Relaxed structures from a DFT study of these cases:
- an O vacancy with added NH near the interface of amorphous Al2O3 on amorphous InGaZn4O7
- an O vacancy near the interface of amorphous Al2O3 on amorphous InGaZn4O7

They can include metastable forms and reference structures, such as a clean host or a free molecule. Learned potentials proposed many of the starting structures, and made any amorphous part.

A periodic cell (Al52Ga11HIn11NO154Zn44, charge +1, net moment 1 μB), relaxed in r2SCAN:
274
Lattice="11 0 0 0 11 0 0 0 25.5228" pbc="T T T"
Al 3.629 1.351 0.034
Zn 3.555 4.379 0.049
Zn 0.556 1.328 0.196
O 5.514 3.895 0.189
O 8.559 7.743 0.181
Al 10.678 4.565 0.354
Zn 2.243 6.973 0.41
Zn 10.511 7.889 0.437
Zn 5.091 8.637 0.409
Ga 6.648 0.493 0.529
O 7.007 9.723 0.601
In 7.562 5.808 0.681
O 3.211 8.844 0.806
Zn 8.622 2.306 1.424
O 2.996 5.584 1.442
O 6.018 7.189 1.444
O 3.957 1.873 1.693
O 10.422 1.543 1.826
O 6.881 1.363 2.135
O 7.751 3.972 2.076
O 10.844 4.452 2.146
O 0.886 7.582 2.076
In 7.748 8.441 2.136
In 5.694 3.178 2.285
Zn 4.471 6.491 2.381
Zn 1.354 5.67 2.569
O 8.704 6.587 2.566
Zn 2.364 8.881 2.642
Zn 10.715 10.877 2.779
Ga 3.064 0.939 3.036
O 9.547 9.34 2.968
O 1.678 10.673 3.024
Zn 0.336 2.754 3.161
O 4.874 4.853 3.337
Zn 10.485 7.646 3.489
In 8.942 4.801 3.638
O 3.818 7.894 3.605
O 6.972 9.569 3.683
Zn 6.346 0.584 3.841
O 2.164 2.415 3.783
O 4.425 10.955 3.785
O 5.451 2.467 4.419
O 1.956 5.453 4.43
Zn 5.251 8.967 4.439
Ga 8.677 9.995 4.625
O 10.205 3.352 4.711
In 3.423 3.822 4.673
O 10.308 0.148 4.782
Zn 5.738 5.756 4.833
O 0.967 8.383 4.776
O 9.948 6.309 5.027
Zn 2.63 7.272 5.043
Zn 1.091 10.34 5.144
O 7.56 4.994 5.269
O 7.696 0.43 5.368
Zn 4.374 0.609 5.644
O 6.375 7.385 5.558
In 0.381 4.826 5.722
Zn 9.437 1.566 5.892
Ga 8.141 6.841 5.919
O 8.937 8.637 5.86
O 2.514 0.288 6.111
O 4.659 4.654 6.097
In 6.458 3.251 6.184
O 5.047 9.781 6.21
In 10.822 8.004 6.525
O 1.885 3.546 6.553
O 3.317 7.714 6.777
Zn 1.483 1.633 6.9
Zn 6.665 10.777 6.913
O 5.455 1.461 7.065
O 8.22 2.489 7.145
Zn 5.415 8.146 7.226
Zn 2.955 9.624 7.298
O 0.588 6.21 7.359
O 0.879 9.526 7.393
O 10.714 1.451 7.544
O 8.646 6.794 7.748
Zn 4.689 5.122 7.969
Zn 2.375 6.809 8.149
O 6.253 4.034 8.235
Ga 2.01 3.808 8.4
O 6.796 9.56 8.407
Zn 4.239 1.188 8.547
Zn 9.672 2.852 8.501
O 5.569 6.756 8.539
Zn 0.093 10.821 8.573
Zn 7.002 2.336 8.78
Zn 10.149 5.764 8.767
O 2.591 2.143 8.915
Zn 7.275 5.601 8.91
O 3.879 10.307 8.896
O 0.312 3.987 9.057
O 3.079 5.12 9.068
In 8.381 8.453 9.2
O 8.798 4.474 9.462
O 9.561 10.134 9.646
O 2.334 7.745 9.774
O 5.697 1.384 9.925
Zn 5.716 10.216 10.025
O 8.566 2.037 10.103
O 10.289 7.225 10.081
O 1.172 10.987 10.225
Zn 5.477 7.293 10.371
O 7.473 7.045 10.474
In 2.836 9.616 10.628
Ga 8.552 0.328 10.743
Zn 0.181 4.258 10.942
Ga 0.959 7.272 10.856
In 2.145 1.718 10.974
Zn 3.298 5.189 11.137
Ga 8.418 3.694 11.189
O 4.747 8.878 11.203
O 6.589 3.929 11.346
Zn 10.83 10.014 11.347
O 7.237 10.225 11.271
Ga 5.426 2.474 11.357
O 3.733 3.269 11.587
O 1.406 5.641 11.665
Zn 8.959 6.891 11.734
O 3.45 0.333 11.794
O 4.771 6.199 11.912
O 1.153 8.752 11.945
O 0.567 2.647 11.98
O 9.627 5.002 11.951
O 9.681 0.283 12.216
Zn 6.197 5.262 12.733
O 9.384 8.455 12.8
O 8.467 2.657 12.907
Zn 4.809 7.981 12.934
O 5.683 1.567 13.031
Ga 10.147 1.89 13.025
Zn 7.848 9.636 13.024
Zn 0.112 5.333 13.306
Al 4.132 0.654 13.363
Zn 4.16 3.496 13.695
O 7.773 6.132 13.67
Zn 0.107 8.553 13.652
H 8.393 5.405 13.835
O 3.212 7.708 13.999
O 3.177 1.857 14.14
Ga 7.068 2.412 14.121
O 6.38 8.391 14.078
Zn 1.48 2.725 14.219
N 6.032 4.045 14.331
O 4.279 10.162 14.315
O 0.102 1.305 14.419
O 10.744 3.852 14.398
O 2.666 4.565 14.36
O 0.648 6.813 14.427
O 7.246 10.705 14.589
O 1.245 9.772 14.689
Al 2.645 6.287 14.808
Al 2.884 9.182 14.926
Al 7.516 7.38 15.039
Al 5.815 9.84 15.239
Al 0.32 0.023 15.527
O 7.806 1.926 15.791
O 9.012 7.79 15.91
Al 8.126 0.216 16.005
O 4.174 5.727 16.005
O 9.693 10.418 15.956
Al 10.788 3.844 16.13
Al 5.874 4.825 16.078
O 4.64 3.278 16.213
O 6.624 6.455 16.205
Al 0.241 6.769 16.176
O 1.511 3.222 16.343
Al 3.031 4.219 16.289
O 1.875 6.073 16.426
O 5.366 0.202 16.564
O 3.143 8.72 16.56
O 10.167 5.467 16.659
O 6.394 8.933 16.678
O 0.911 0.516 17.029
O 7.431 4.247 16.967
Al 9.707 8.982 16.997
O 0.343 8.287 17.101
Al 4.883 1.792 17.166
O 9.864 2.934 17.253
Al 7.983 2.606 17.517
Al 1.597 1.948 17.609
Al 8.624 5.387 17.605
Al 3.421 6.303 17.614
O 7.739 0.005 17.749
Al 6.365 7.457 17.786
Al 1.963 8.754 17.836
O 3.302 1.542 17.96
Al 6.081 10.248 17.983
O 3.142 4.568 18.07
O 6.208 2.388 18.225
O 5.026 6.45 18.441
O 7.763 6.616 18.552
O 2.481 7.305 18.686
O 9.482 9.45 18.697
O 2.211 10.101 18.905
O 1.089 2.886 19.01
O 5.879 8.798 19.045
O 8.797 1.916 19.081
Al 10.201 3.082 19.142
O 9.18 4.595 19.146
O 5.126 0.171 19.344
Al 8.941 0.155 19.252
Al 3.357 0.382 19.318
Al 2.53 4.115 19.669
Al 5.79 3.082 19.77
O 6.479 4.683 20.103
O 1.13 5.324 20.061
Al 5.206 5.905 20.119
Al 10.003 8.529 20.091
O 3.989 3.024 20.189
Al 8.168 5.647 20.184
O 0.726 8.434 20.192
O 10.684 0.281 20.293
Al 1.986 7.009 20.367
O 9.322 7.018 20.479
Al 1.188 10.174 20.474
Al 5.014 8.632 20.587
O 7.778 10.789 20.576
O 3.585 5.533 20.661
Al 6.138 0.323 20.896
O 2.473 0.442 20.855
O 10.49 3.067 20.983
O 3.3 8.332 21.021
O 5.996 2.053 21.195
O 5.858 7.157 21.194
Al 0.511 4.429 21.433
Al 10.742 1.461 21.696
O 9.54 9.196 21.68
O 5.304 9.97 21.672
Al 4.369 2.577 21.91
O 2.13 3.804 22
O 8.366 5.568 22.047
O 1.825 6.639 22.161
Al 9.035 7.312 22.215
Al 8.422 10.483 22.259
O 0.959 10.082 22.406
O 9.236 1.134 22.549
Al 3.275 5.322 22.522
Al 2.361 0.322 22.636
O 4.003 1.119 22.821
O 4.715 4.065 22.842
Al 2.979 8.058 22.789
O 1.077 1.632 22.949
O 6.846 0.301 23.015
O 10.76 4.844 22.991
O 7.63 7.957 23.013
Al 5.979 7.217 23.102
O 4.216 6.808 23.172
O 10.438 7.502 23.309
O 7.542 3.381 23.412
Al 8.935 4.592 23.364
Al 10.624 9.318 23.41
Al 5.08 10.538 23.414
O 3.268 9.828 23.517
Al 7.893 1.661 23.565
Al 0.817 6.354 23.687
Al 1.639 3.268 23.762
O 8.974 9.95 23.931
Al 6.039 4.221 24.029
O 2.271 5.073 24.088
O 5.753 8.853 24.12
O 6.549 5.88 24.22
O 1.942 7.851 24.259
Al 7.704 8.888 24.576
O 3.029 2.733 24.737
Al 2.127 9.563 25.037
O 5.055 0.394 25.111
O 0.398 3.156 25.107
O 9.063 4.718 25.148
O 0.305 9.534 25.124
O 8.009 1.477 25.29
O 0.342 6.13 25.448
O 2.181 0.325 25.488

A periodic cell (Al52Ga11HIn11NO154Zn44, charge +2), relaxed in r2SCAN:
274
Lattice="11 0 0 0 11 0 0 0 25.5228" pbc="T T T"
O 2.192 0.321 0.032
Zn 3.581 4.392 0.049
Al 3.631 1.354 0.057
Zn 0.562 1.329 0.186
O 5.531 3.901 0.175
O 8.571 7.755 0.188
Al 10.693 4.582 0.362
Zn 2.284 6.949 0.352
Zn 10.534 7.903 0.42
Zn 5.104 8.643 0.387
Ga 6.657 0.506 0.513
O 7.012 9.734 0.595
In 7.565 5.823 0.656
O 3.223 8.833 0.795
Zn 8.626 2.321 1.409
O 3.005 5.597 1.451
O 6.028 7.206 1.455
O 3.97 1.877 1.717
O 10.43 1.564 1.829
O 6.889 1.371 2.123
O 7.767 4.002 2.061
O 0.88 7.608 2.097
In 7.759 8.463 2.128
O 10.853 4.478 2.16
In 5.716 3.2 2.265
Zn 4.475 6.512 2.385
Zn 1.362 5.71 2.576
O 8.723 6.628 2.608
Zn 2.375 8.883 2.613
Zn 10.706 10.898 2.759
Ga 3.058 0.954 3.044
O 9.55 9.366 2.981
O 1.676 10.673 3.045
Zn 0.331 2.774 3.167
O 4.872 4.867 3.339
Zn 10.479 7.657 3.501
In 8.948 4.818 3.636
O 3.811 7.905 3.632
O 6.97 9.614 3.676
Zn 6.323 0.622 3.844
O 2.157 2.416 3.821
O 4.401 10.981 3.841
O 5.525 2.489 4.374
Zn 5.281 8.948 4.421
O 1.953 5.475 4.455
Ga 8.678 10.012 4.621
O 10.19 3.357 4.721
In 3.413 3.85 4.655
O 10.302 0.173 4.79
Zn 5.737 5.755 4.839
O 0.946 8.384 4.846
O 9.956 6.319 5.068
Zn 2.625 7.307 5.083
Zn 1.082 10.341 5.079
O 7.564 5.016 5.274
O 7.707 0.454 5.378
O 6.352 7.384 5.588
Zn 4.291 0.508 5.711
In 0.378 4.821 5.744
Zn 9.435 1.571 5.905
Ga 8.135 6.854 5.913
O 8.909 8.658 5.86
In 6.455 3.237 6.149
O 4.652 4.635 6.095
O 2.433 0.2 6.189
O 5.113 9.761 6.19
O 1.828 3.561 6.637
In 10.775 7.951 6.569
O 3.297 7.745 6.852
Zn 6.667 10.799 6.912
O 5.407 1.449 7.039
Zn 1.509 1.634 6.986
O 8.197 2.466 7.144
Zn 5.35 8.172 7.245
O 0.596 6.162 7.426
Zn 2.761 9.595 7.441
O 10.689 1.47 7.564
O 0.776 9.409 7.583
O 8.718 6.841 7.743
Zn 4.681 5.096 7.969
O 6.267 4.035 8.198
Zn 2.35 6.794 8.225
O 6.729 9.585 8.434
Zn 9.724 2.868 8.542
Ga 1.979 3.818 8.493
O 5.598 6.745 8.509
Zn 4.225 1.176 8.559
Zn 0.014 10.831 8.609
O 2.545 2.09 8.85
Zn 6.986 2.324 8.764
Zn 7.306 5.615 8.841
Zn 10.253 5.707 8.9
O 3.858 10.286 8.917
O 3.116 5.107 9.102
In 8.36 8.476 9.103
O 8.793 4.467 9.34
O 0.394 3.98 9.39
O 9.485 10.121 9.691
O 5.678 1.393 9.915
O 2.417 7.686 9.883
O 8.562 2.026 10.048
Zn 5.708 10.254 10.077
O 1.144 10.957 10.214
O 10.44 7.085 10.257
Zn 5.492 7.309 10.347
O 7.513 7.088 10.414
In 2.834 9.599 10.669
Ga 8.583 0.372 10.829
In 2.105 1.695 10.935
Ga 1.088 7.238 11.042
Ga 8.392 3.641 11.083
Zn 3.446 5.088 11.203
O 4.792 8.873 11.247
O 6.586 3.901 11.312
Zn 0.382 4.393 11.346
Ga 5.385 2.486 11.364
O 3.681 3.165 11.441
Zn 10.8 9.977 11.377
O 7.137 10.475 11.412
Zn 8.987 6.89 11.695
O 3.372 0.288 11.84
O 9.564 4.862 11.853
O 4.904 6.184 11.871
O 1.689 5.74 12.03
O 1.18 8.797 12.015
O 0.726 2.671 12.149
O 9.814 0.405 12.182
O 9.382 8.609 12.607
Zn 6.394 5.333 12.718
O 8.399 2.489 12.895
Zn 7.68 9.44 12.92
Zn 4.707 7.86 12.968
O 5.579 1.53 13.073
Ga 10.208 1.993 13.136
Al 4.04 0.505 13.413
O 7.978 6.242 13.58
Zn 0.002 8.584 13.66
Zn 9.649 5.27 13.79
O 2.995 7.52 13.854
Ga 7.226 1.586 13.965
Al 1.977 6.049 13.984
Zn 1.61 2.702 14.129
O 0.17 6.663 14.146
O 6.379 8.386 14.096
Zn 4.431 3.242 14.163
O 2.762 4.421 14.202
O 3.252 1.706 14.335
N 6.09 4.284 14.32
O 4.215 9.971 14.346
O 0.266 1.223 14.381
O 10.486 3.689 14.366
H 6.985 3.793 14.374
O 7.238 10.738 14.546
O 1.226 9.596 14.828
Al 7.593 7.327 14.972
Al 2.843 8.881 14.954
Al 5.778 9.794 15.265
Al 0.369 10.985 15.547
O 7.804 1.846 15.768
O 9.117 7.796 15.807
O 1.729 5.989 15.896
O 4.289 5.76 16.021
Al 0.111 6.739 15.988
O 9.707 10.395 15.961
Al 8.138 0.149 16.085
Al 10.749 3.773 16.088
Al 2.895 4.516 16.116
Al 5.868 4.902 16.114
O 1.486 3.263 16.231
O 4.605 3.307 16.196
O 6.772 6.48 16.24
O 5.364 0.19 16.533
O 10.086 5.411 16.549
O 3.194 8.408 16.603
O 6.488 8.983 16.684
O 0.899 0.541 17.047
O 7.397 4.211 16.977
Al 9.752 8.943 16.992
Al 4.856 1.806 17.118
O 0.347 8.176 17.068
O 9.841 2.884 17.238
Al 1.623 2.004 17.509
Al 7.965 2.57 17.51
Al 3.563 6.525 17.461
Al 8.594 5.361 17.578
O 7.739 0.03 17.796
Al 6.461 7.497 17.807
O 3.294 1.539 17.916
O 3.04 4.754 17.914
Al 1.921 8.651 17.851
Al 6.089 10.283 18.008
O 6.182 2.362 18.199
O 5.083 6.53 18.439
O 7.831 6.63 18.559
O 2.452 7.206 18.649
O 9.487 9.434 18.677
O 2.229 10.053 18.834
O 1.104 2.944 18.907
O 5.937 8.828 19.05
O 8.791 1.922 19.099
Al 10.213 3.074 19.112
O 9.203 4.588 19.115
O 5.101 0.167 19.329
Al 8.959 0.161 19.278
Al 3.334 0.366 19.255
Al 2.512 4.186 19.485
Al 5.768 3.109 19.73
O 3.957 3.119 20.085
O 6.488 4.703 20.066
O 1.151 5.295 20.078
Al 5.219 5.935 20.105
O 0.742 8.418 20.133
Al 10.013 8.51 20.077
Al 8.208 5.632 20.176
O 10.679 0.261 20.268
Al 2.034 6.964 20.355
Al 1.192 10.152 20.427
O 9.357 6.998 20.489
O 3.588 5.591 20.642
Al 5.033 8.655 20.579
O 7.76 10.804 20.573
O 2.45 0.441 20.792
Al 6.116 0.363 20.894
O 10.556 3.03 20.948
O 3.307 8.35 20.99
O 5.913 2.088 21.158
O 5.871 7.18 21.192
Al 0.587 4.364 21.437
Al 10.755 1.433 21.686
O 9.539 9.195 21.661
O 5.295 9.996 21.666
Al 4.251 2.649 21.847
O 8.385 5.554 22.045
O 2.211 3.758 22.054
O 1.839 6.643 22.154
Al 9.042 7.302 22.212
Al 8.412 10.484 22.244
O 0.965 10.073 22.361
O 9.241 1.132 22.53
Al 3.301 5.346 22.52
Al 2.362 0.327 22.587
O 3.971 1.158 22.772
O 4.726 4.098 22.815
Al 2.978 8.084 22.764
O 6.839 0.332 22.997
O 1.075 1.617 22.958
O 10.805 4.811 22.979
O 7.643 7.949 23.017
Al 5.983 7.235 23.094
O 4.22 6.844 23.166
O 10.445 7.5 23.304
O 7.563 3.387 23.406
Al 8.972 4.579 23.354
Al 10.628 9.321 23.384
Al 5.074 10.576 23.398
O 3.263 9.86 23.507
Al 7.905 1.668 23.554
Al 0.827 6.357 23.672
Al 1.657 3.268 23.788
O 8.974 9.955 23.913
Al 6.05 4.226 24.001
O 2.295 5.097 24.102
O 5.765 8.879 24.106
O 6.538 5.892 24.219
O 1.944 7.875 24.241
Al 7.711 8.895 24.568
O 3.036 2.738 24.767
Al 2.133 9.577 25.032
O 5.058 0.42 25.097
O 0.41 3.165 25.125
O 9.085 4.737 25.139
O 0.308 9.556 25.101
O 8.028 1.479 25.28
O 0.361 6.145 25.446

A periodic cell (Al52Ga11HIn11NO154Zn44, charge +2), relaxed in r2SCAN:
274
Lattice="11 0 0 0 11 0 0 0 25.5228" pbc="T T T"
O 2.196 0.317 0.03
Al 3.635 1.352 0.051
Zn 3.579 4.382 0.055
Zn 0.562 1.325 0.175
O 5.527 3.891 0.179
O 8.575 7.759 0.196
Zn 2.309 6.927 0.322
Al 10.693 4.582 0.36
Zn 10.54 7.903 0.426
Zn 5.105 8.646 0.39
Ga 6.664 0.507 0.509
O 7.016 9.736 0.599
In 7.57 5.83 0.662
O 3.222 8.823 0.793
Zn 8.629 2.326 1.405
O 3.004 5.595 1.455
O 6.027 7.211 1.464
O 3.968 1.876 1.714
O 10.43 1.563 1.825
O 6.893 1.371 2.12
O 7.764 4.003 2.061
O 0.864 7.612 2.106
In 7.757 8.468 2.133
O 10.848 4.479 2.159
In 5.716 3.196 2.264
Zn 4.474 6.51 2.386
Zn 1.353 5.719 2.564
O 8.71 6.629 2.613
Zn 2.366 8.875 2.602
Zn 10.7 10.898 2.753
Ga 3.05 0.951 3.031
O 9.544 9.37 2.992
O 1.67 10.668 3.039
Zn 0.322 2.776 3.164
O 4.867 4.862 3.339
Zn 10.47 7.656 3.507
In 8.937 4.818 3.638
O 3.803 7.903 3.631
O 6.968 9.622 3.683
Zn 6.324 0.621 3.836
O 2.151 2.411 3.815
O 4.397 10.979 3.829
O 5.533 2.478 4.369
O 1.942 5.481 4.448
Zn 5.274 8.946 4.412
In 3.396 3.855 4.644
Ga 8.679 10.018 4.629
O 10.179 3.358 4.72
O 10.3 0.18 4.794
Zn 5.73 5.749 4.841
O 0.939 8.386 4.855
O 9.939 6.325 5.067
Zn 2.617 7.309 5.081
Zn 1.081 10.342 5.064
O 7.554 5.012 5.279
O 7.708 0.464 5.382
O 6.344 7.385 5.58
Zn 4.285 0.52 5.691
In 0.364 4.831 5.735
Zn 9.431 1.577 5.916
Ga 8.127 6.855 5.917
O 8.899 8.665 5.87
In 6.451 3.228 6.147
O 4.642 4.621 6.086
O 2.43 0.2 6.178
O 5.096 9.765 6.178
O 1.809 3.557 6.616
In 10.764 7.966 6.576
O 3.3 7.746 6.85
Zn 6.654 10.807 6.903
O 5.391 1.447 7.027
Zn 1.496 1.631 6.962
O 8.19 2.468 7.161
Zn 5.354 8.181 7.241
O 0.583 6.172 7.414
Zn 2.764 9.596 7.429
O 10.684 1.478 7.569
O 0.785 9.413 7.589
O 8.7 6.837 7.746
Zn 4.667 5.089 7.956
O 6.262 4.038 8.188
Zn 2.326 6.812 8.219
O 6.704 9.547 8.393
Zn 4.21 1.168 8.546
Ga 1.95 3.806 8.47
O 5.586 6.735 8.486
Zn 9.712 2.864 8.574
Zn 0.027 10.841 8.608
O 2.529 2.085 8.836
Zn 6.987 2.349 8.797
Zn 7.293 5.611 8.85
Zn 10.226 5.721 8.884
O 3.85 10.272 8.916
O 3.083 5.106 9.059
In 8.352 8.489 9.121
O 0.369 4 9.37
O 8.778 4.471 9.384
O 9.493 10.138 9.67
O 5.683 1.337 9.889
O 2.404 7.679 9.891
O 8.55 2.031 10.072
Zn 5.685 10.216 10.051
O 10.421 7.147 10.194
O 1.155 10.968 10.227
Zn 5.478 7.302 10.327
O 7.488 7.071 10.392
In 2.829 9.597 10.688
Ga 8.537 0.361 10.812
In 2.119 1.701 10.946
Ga 1.051 7.252 11.034
Ga 8.374 3.676 11.141
Zn 3.328 5.088 11.112
O 6.528 3.83 11.233
O 4.773 8.854 11.236
Zn 0.329 4.396 11.331
O 7.173 10.299 11.308
Ga 5.345 2.384 11.359
O 3.668 3.174 11.396
Zn 10.796 10.005 11.357
Zn 8.975 6.922 11.641
O 3.456 0.311 11.804
O 4.785 6.183 11.795
O 9.538 4.986 11.87
O 1.631 5.748 12.031
O 1.143 8.807 12.011
O 0.663 2.658 12.09
O 9.729 0.344 12.207
Zn 5.911 5.02 12.672
O 9.316 8.509 12.712
O 8.468 2.616 12.838
Zn 4.756 7.853 12.972
Zn 7.716 9.559 13.015
O 5.625 1.582 13.091
Ga 10.186 1.938 13.099
Al 4.108 0.527 13.403
Zn 10.981 8.608 13.677
Zn 9.849 5.338 13.786
O 8.07 6.134 13.936
O 3.028 7.527 13.852
Al 2.019 6.073 14.029
Ga 7.13 2.478 14.114
Zn 1.56 2.735 14.13
H 7.515 5.342 14.149
O 6.342 8.304 14.108
Zn 4.384 3.227 14.181
O 2.754 4.429 14.217
O 0.244 6.709 14.232
O 0.267 1.22 14.344
O 3.2 1.704 14.259
N 6.2 4.136 14.316
O 4.229 9.989 14.332
O 10.58 3.712 14.39
O 7.224 10.621 14.601
O 1.249 9.609 14.803
Al 2.868 8.905 14.939
Al 7.552 7.425 15.135
Al 5.787 9.782 15.269
Al 0.403 -0.001 15.525
O 7.835 1.895 15.748
O 9.087 7.847 15.915
O 9.747 10.438 15.938
Al 8.154 0.187 15.963
O 4.334 5.702 16.04
O 1.805 6.005 15.969
Al 10.776 3.786 16.125
Al 5.906 4.815 16.101
Al 0.181 6.746 16.074
O 4.574 3.248 16.201
Al 2.934 4.468 16.152
O 1.509 3.259 16.264
O 6.783 6.412 16.313
O 5.341 0.153 16.561
O 10.121 5.428 16.595
O 3.212 8.416 16.588
O 6.441 8.898 16.687
O 0.948 0.535 17.028
O 7.426 4.175 16.997
Al 9.78 9.015 17.006
Al 4.856 1.768 17.145
O 0.373 8.225 17.079
O 9.873 2.868 17.253
Al 3.549 6.512 17.445
Al 1.635 1.999 17.54
Al 7.987 2.535 17.521
Al 8.583 5.374 17.584
O 7.769 0.031 17.717
Al 1.958 8.672 17.842
O 3.059 4.74 17.945
Al 6.44 7.469 17.853
O 3.3 1.537 17.957
Al 6.122 10.26 17.989
O 6.189 2.346 18.204
O 5.043 6.55 18.477
O 7.811 6.611 18.608
O 2.441 7.209 18.638
O 9.506 9.454 18.697
O 2.241 10.055 18.85
O 1.112 2.938 18.937
O 8.795 1.917 19.109
Al 10.217 3.077 19.124
O 9.205 4.586 19.121
O 5.983 8.831 19.076
O 5.121 0.153 19.329
Al 8.966 0.16 19.265
Al 3.355 0.354 19.277
Al 2.526 4.181 19.524
Al 5.778 3.097 19.734
O 3.971 3.106 20.112
O 6.482 4.691 20.078
O 1.148 5.302 20.076
Al 5.212 5.921 20.121
Al 10.022 8.508 20.087
Al 8.21 5.626 20.186
O 0.75 8.422 20.157
O 10.696 0.271 20.276
Al 2.03 6.97 20.349
Al 1.199 10.156 20.439
O 9.375 6.991 20.498
Al 5.049 8.645 20.583
O 7.773 10.803 20.566
O 3.581 5.575 20.654
O 2.468 0.431 20.81
Al 6.127 0.347 20.882
O 10.546 3.04 20.962
O 3.319 8.34 20.988
O 5.935 2.072 21.164
O 5.871 7.166 21.208
Al 0.573 4.382 21.439
Al 10.759 1.44 21.69
O 9.541 9.194 21.667
O 5.305 9.989 21.669
Al 4.29 2.631 21.86
O 2.189 3.775 22.057
O 8.377 5.557 22.053
O 1.837 6.644 22.155
Al 9.043 7.304 22.217
Al 8.42 10.488 22.244
O 0.969 10.073 22.376
O 9.246 1.134 22.534
Al 3.294 5.341 22.526
Al 2.368 0.325 22.6
O 3.982 1.153 22.789
O 4.726 4.09 22.826
Al 2.98 8.08 22.761
O 6.848 0.324 23.004
O 1.081 1.617 22.963
O 10.796 4.825 22.985
O 7.644 7.946 23.026
Al 5.983 7.23 23.102
O 4.217 6.839 23.177
O 10.442 7.504 23.315
O 7.561 3.387 23.412
Al 8.967 4.583 23.359
Al 10.63 9.324 23.392
Al 5.082 10.57 23.399
O 3.271 9.854 23.51
Al 7.908 1.668 23.553
Al 0.821 6.361 23.672
Al 1.654 3.268 23.785
O 8.977 9.957 23.917
Al 6.05 4.224 24.01
O 2.296 5.1 24.112
O 5.768 8.876 24.112
O 6.536 5.89 24.233
O 1.94 7.877 24.238
Al 7.716 8.896 24.57
O 3.031 2.736 24.768
Al 2.135 9.573 25.031
O 5.063 0.415 25.101
O 0.406 3.164 25.122
O 9.083 4.739 25.144
O 0.31 9.559 25.111
O 8.034 1.482 25.28
O 0.365 6.145 25.451
